Relaxed surfaces of Nb2VC2 (R3m)

Miller indices refer to the conventional cell with roughly a = 3.1 Å, c = 21.6 Å. A slab's termination, or an adsorbate's site, needn't be the most stable one. Unless it was free, the lattice is the bulk crystal's, which may come from another functional.

A (01-15) slab (12 C, 12 Nb and 6 V atoms), relaxed in r2SCAN with the first 10 atoms held:
30
Lattice="3.0991 0 0 1.5495 8.5239 0 0 0 26.6816" pbc="T T F"
Nb 1.55 3.195 11.959
C 3.099 1.706 12.092
Nb 1.55 0.1 12.153
C 1.55 6.981 12.191
V 3.099 5.676 12.438
Nb 3.099 1.787 14.244
C 1.55 0.298 14.377
Nb 1.55 7.215 14.438
C 3.099 5.572 14.476
V 1.55 4.268 14.722
C 3.1 4.52 7.408
Nb 1.551 5.975 7.517
C 3.1 1.248 7.61
Nb 1.55 2.921 7.668
V 3.1 8.516 7.969
Nb 3.101 4.606 9.688
C 1.55 3.105 9.781
Nb 3.099 1.517 9.904
C 3.099 8.394 9.937
V 1.547 7.061 10.147
Nb 1.551 0.382 16.542
Nb 3.099 5.789 16.696
C 1.55 7.396 16.69
C 1.549 4.184 16.756
V 3.097 2.879 16.896
Nb 1.549 7.378 18.796
V 1.547 1.501 18.931
Nb 1.548 4.353 18.892
C 3.097 2.744 19.054
C 3.098 5.94 19.077

A (0001) slab (4 C, 4 Nb and 2 V atoms), relaxed in r2SCAN with the first 4 atoms held:
10
Lattice="3.0991 0 0 -1.5495 2.6839 0 0 0 26.9288" pbc="T T F"
C 0 0 11.085
Nb 1.55 0.895 12.283
V 0 1.789 14.646
C 0 0 15.627
V 0 0 7.453
C 1.55 0.895 8.324
Nb 0 1.789 9.757
Nb 1.55 0.895 17.01
C 0 1.789 18.356
Nb 0 0 19.488

A (01-18) slab (12 C, 12 Nb and 6 V atoms), relaxed in r2SCAN with the first 10 atoms held:
30
Lattice="3.0991 0 0 0 10.1917 0 0 0 25.2222" pbc="T T F"
V 0 9.93 11.212
C 1.55 1.065 11.264
Nb 0 2.675 11.595
C 1.55 4.254 11.896
Nb 0 5.735 12.1
V 1.55 8.045 13.122
C 0 9.372 13.174
Nb 1.55 0.79 13.506
C 0 2.369 13.807
Nb 1.55 3.85 14.011
C 1.55 4.829 7.434
V 0 3.577 7.548
Nb 0 6.471 7.862
C 1.55 8.076 7.957
Nb 0 9.489 8.361
V 1.55 1.566 9.341
C 0 2.923 9.364
Nb 1.55 4.569 9.724
C 0 6.16 9.962
Nb 1.55 7.642 10.205
V 0 6.205 14.928
C 1.55 7.509 15.077
Nb 0 9.095 15.38
C 1.55 0.474 15.741
Nb 0 1.989 15.933
V 1.55 4.385 16.636
C 0 5.591 17.015
Nb 1.55 7.178 17.187
C 0 8.721 17.71
Nb 1.55 10.143 17.744

A (0 1 -1 11) slab (14 C, 14 Nb and 7 V atoms), relaxed in r2SCAN with the first 12 atoms held:
35
Lattice="3.0991 0 0 1.5495 12.2267 0 0 0 26.151" pbc="T T F"
Nb 3.099 1.444 11.413
C 1.55 2.957 11.957
V 3.099 8.67 12.168
Nb 3.099 4.388 12.39
C 1.55 9.972 12.427
Nb 3.099 11.511 13.006
C 3.099 0.797 13.55
V 1.55 6.51 13.761
Nb 1.55 2.228 13.983
C 3.099 7.812 14.02
Nb 1.55 9.351 14.598
C 3.099 10.863 15.143
V 3.099 3.037 7.554
C 1.55 4.279 7.637
Nb 3.099 5.807 8.326
C 1.55 7.373 8.665
V 1.55 0.734 9.049
C 3.099 1.993 9.215
Nb 3.099 8.687 9.283
Nb 1.55 3.603 9.851
C 3.099 5.141 10.345
V 1.55 10.787 10.606
Nb 1.55 6.572 10.819
C 3.099 12.104 10.814
V 3.099 4.4 15.252
Nb 3.099 0.086 15.568
C 1.55 5.675 15.609
Nb 3.099 7.196 16.167
V 1.55 2.335 16.665
C 1.55 8.708 16.758
Nb 3.099 10.113 17.123
C 3.099 3.461 17.22
Nb 1.55 4.996 17.628
C 3.099 6.431 18.394
Nb 1.55 7.811 18.666
